Relaxed crystal structures

Y2HfO5 (C2/c), relaxed in HSE06:
{"group": "C2/c", "cell": {"a": 11.726, "b": 5.489, "c": 7.634, "beta": 113.42}, "sites": [["Hf", "4a", 0, 0, 0], ["Y", "8f", 0.1389, 0.5039, 0.2493], ["O", "4e", 0, 0.8209, 0.25], ["O", "8f", 0.1745, 0.1516, 0.1472], ["O", "8f", 0.0741, 0.6733, -0.044]]}

Y2HfO5 (C2/m), relaxed in HSE06:
{"group": "C2/m", "cell": {"a": 19.189, "b": 3.708, "c": 6.496, "beta": 109.95}, "sites": [["Hf", "4i", 0.0785, 0, 0.2527], ["Y", "4i", 0.5821, 0, 0.7361], ["Y", "4i", 0.7623, 0, 0.2495], ["O", "4i", 0.546, 0, 0.3149], ["O", "4i", 0.0564, 0, 0.9229], ["O", "4i", 0.1909, 0, 0.3241], ["O", "4i", 0.1129, 0, 0.5959], ["O", "4i", 0.699, 0, 0.8915]]}

LuY2O4I (Cmcm), relaxed in HSE06:
{"group": "Cmcm", "cell": {"a": 4.109, "b": 11.695, "c": 11.606}, "sites": [["Lu", "4c", 0, 0.3855, 0.25], ["Y", "8f", 0, 0.3072, 0.6053], ["O", "4c", 0, 0.5702, 0.25], ["O", "4c", 0, 0.8177, 0.25], ["O", "8f", 0, 0.274, 0.0922], ["I", "4a", 0, 0, 0]]}

Y2HfO5 (Cm), relaxed in HSE06:
{"group": "Cm", "cell": {"a": 6.361, "b": 10.777, "c": 6.568, "beta": 108.32}, "sites": [["Y", "4b", 0.89, 0.154, 0.14], ["Y", "2a", 0.3596, 0, 0.1389], ["Y", "2a", 0.8719, 0, 0.6425], ["Hf", "4b", 0.8647, 0.3328, 0.6023], ["O", "2a", 0.0038, 0, 0.9896], ["O", "2a", 0.7173, 0, 0.2181], ["O", "4b", 0.2582, 0.1761, 0.2578], ["O", "2a", 0.327, 0, 0.7897], ["O", "4b", 0.7378, 0.1957, 0.7863], ["O", "2a", 0.4967, 0, 0.5079], ["O", "4b", 0.5108, 0.339, 0.5125]]}

LuY2O4Br (P4/mmm), relaxed in HSE06:
{"group": "P4/mmm", "cell": {"a": 3.882, "c": 9.039}, "sites": [["Lu", "1a", 0, 0, 0], ["Y", "2h", 0.5, 0.5, 0.249], ["O", "4i", 0, 0.5, 0.1492], ["Br", "1b", 0, 0, 0.5]]}

LuY2O4I (Cmc21), relaxed in HSE06:
{"group": "Cmc2_1", "cell": {"a": 4.094, "b": 11.843, "c": 11.52}, "sites": [["Y", "4a", 0, 0.3909, 0.25], ["Lu", "4a", 0, 0.3032, 0.6066], ["Y", "4a", 0, 0.3047, 0.8953], ["O", "4a", 0, 0.5764, 0.2471], ["O", "4a", 0, 0.8185, 0.2489], ["O", "4a", 0, 0.2716, 0.0922], ["O", "4a", 0, 0.2752, 0.411], ["I", "4a", 0, 0, 0.999]]}

LuY2O4I (C2/m), relaxed in HSE06:
{"group": "C2/m", "cell": {"a": 11.845, "b": 4.094, "c": 11.522, "beta": 90.64}, "sites": [["Y", "4i", 0.3909, 0, 0.254], ["Lu", "4i", 0.3027, 0, 0.6051], ["Y", "4i", 0.3051, 0, 0.8938], ["O", "4i", 0.5764, 0, 0.2527], ["O", "4i", 0.8185, 0, 0.2533], ["O", "4i", 0.2748, 0, 0.0919], ["O", "4i", 0.2719, 0, 0.4106], ["I", "2a", 0, 0, 0], ["I", "2c", 0, 0, 0.5]]}

LuY2O4Br (R-3m), relaxed in HSE06:
{"group": "R-3m", "cell": {"a": 3.754, "c": 31.974}, "sites": [["Lu", "3a", 0, 0, 0], ["Y", "6c", 0, 0, 0.241], ["O", "6c", 0, 0, 0.0851], ["O", "6c", 0, 0, 0.3065], ["Br", "3b", 0, 0, 0.5]]}

LuY2O4F (C2/m), relaxed in HSE06:
{"group": "C2/m", "cell": {"a": 21.107, "b": 3.728, "c": 6.422, "beta": 108.91}, "sites": [["Lu", "4i", 0.0549, 0, 0.2451], ["Y", "4i", 0.5852, 0, 0.727], ["Y", "4i", 0.7704, 0, 0.2455], ["O", "4i", 0.531, 0, 0.3493], ["O", "4i", 0.0587, 0, 0.918], ["F", "4i", 0.2181, 0, 0.3558], ["O", "4i", 0.122, 0, 0.5863], ["O", "4i", 0.6977, 0, 0.903]]}

LuY2O4F (C2/m), relaxed in HSE06:
{"group": "C2/m", "cell": {"a": 19.762, "b": 3.693, "c": 6.611, "beta": 109.83}, "sites": [["Lu", "4i", 0.0714, 0, 0.2532], ["Y", "4i", 0.5798, 0, 0.7286], ["Y", "4i", 0.76, 0, 0.2867], ["O", "4i", 0.5398, 0, 0.3554], ["O", "4i", 0.0572, 0, 0.9148], ["O", "4i", 0.2037, 0, 0.3367], ["O", "4i", 0.1266, 0, 0.6163], ["F", "4i", 0.7017, 0, 0.9196]]}

LuY2O4Br (Cmcm), relaxed in HSE06:
{"group": "Cmcm", "cell": {"a": 4.049, "b": 11.517, "c": 11.583}, "sites": [["Lu", "4c", 0, 0.3782, 0.25], ["Y", "8f", 0, 0.3157, 0.6029], ["O", "4c", 0, 0.5626, 0.25], ["O", "4c", 0, 0.8092, 0.25], ["O", "8f", 0, 0.2706, 0.0904], ["Br", "4a", 0, 0, 0]]}

LuY2O4Br (Cmcm), relaxed in PBEsol:
{"group": "Cmcm", "cell": {"a": 4.019, "b": 11.424, "c": 11.533}, "sites": [["Lu", "4c", 0, 0.3767, 0.25], ["Y", "8f", 0, 0.3173, 0.6025], ["O", "4c", 0, 0.561, 0.25], ["O", "4c", 0, 0.808, 0.25], ["O", "8f", 0, 0.2705, 0.0904], ["Br", "4a", 0, 0, 0]]}

LuY2O4I (Amm2), relaxed in HSE06:
{"group": "Amm2", "cell": {"a": 11.521, "b": 4.093, "c": 11.844}, "sites": [["Y", "2a", 0, 0, 0.391], ["Y", "2b", 0.5, 0, 0.6094], ["Lu", "4c", 0.3574, 0, 0.3039], ["Y", "4c", 0.1462, 0, 0.6959], ["O", "2a", 0, 0, 0.5755], ["O", "2b", 0.5, 0, 0.423], ["O", "2a", 0, 0, 0.8188], ["O", "2b", 0.5, 0, 0.182], ["O", "4c", 0.1619, 0, 0.2757], ["O", "4c", 0.3431, 0, 0.729], ["I", "4c", 0.2526, 0, 0.0007]]}

LuY2BiO6 (R3), relaxed in HSE06:
{"group": "R3", "cell": {"a": 5.824, "c": 15.043}, "sites": [["Y", "3a", 0, 0, 0.138], ["Bi", "3a", 0, 0, 0.3548], ["Lu", "3a", 0, 0, 0.64], ["Y", "3a", 0, 0, 0.8538], ["O", "9b", 0.2921, -0.0083, 0.2453], ["O", "9b", 0.7058, -0.028, 0.7445]]}

LuY2SbO6 (R3), relaxed in HSE06:
{"group": "R3", "cell": {"a": 5.853, "c": 14.802}, "sites": [["Y", "3a", 0, 0, 0.122], ["Sb", "3a", 0, 0, 0.3347], ["Lu", "3a", 0, 0, 0.6321], ["Y", "3a", 0, 0, 0.843], ["O", "9b", 0.2788, -0.0019, 0.2416], ["O", "9b", 0.7085, -0.0397, 0.7349]]}
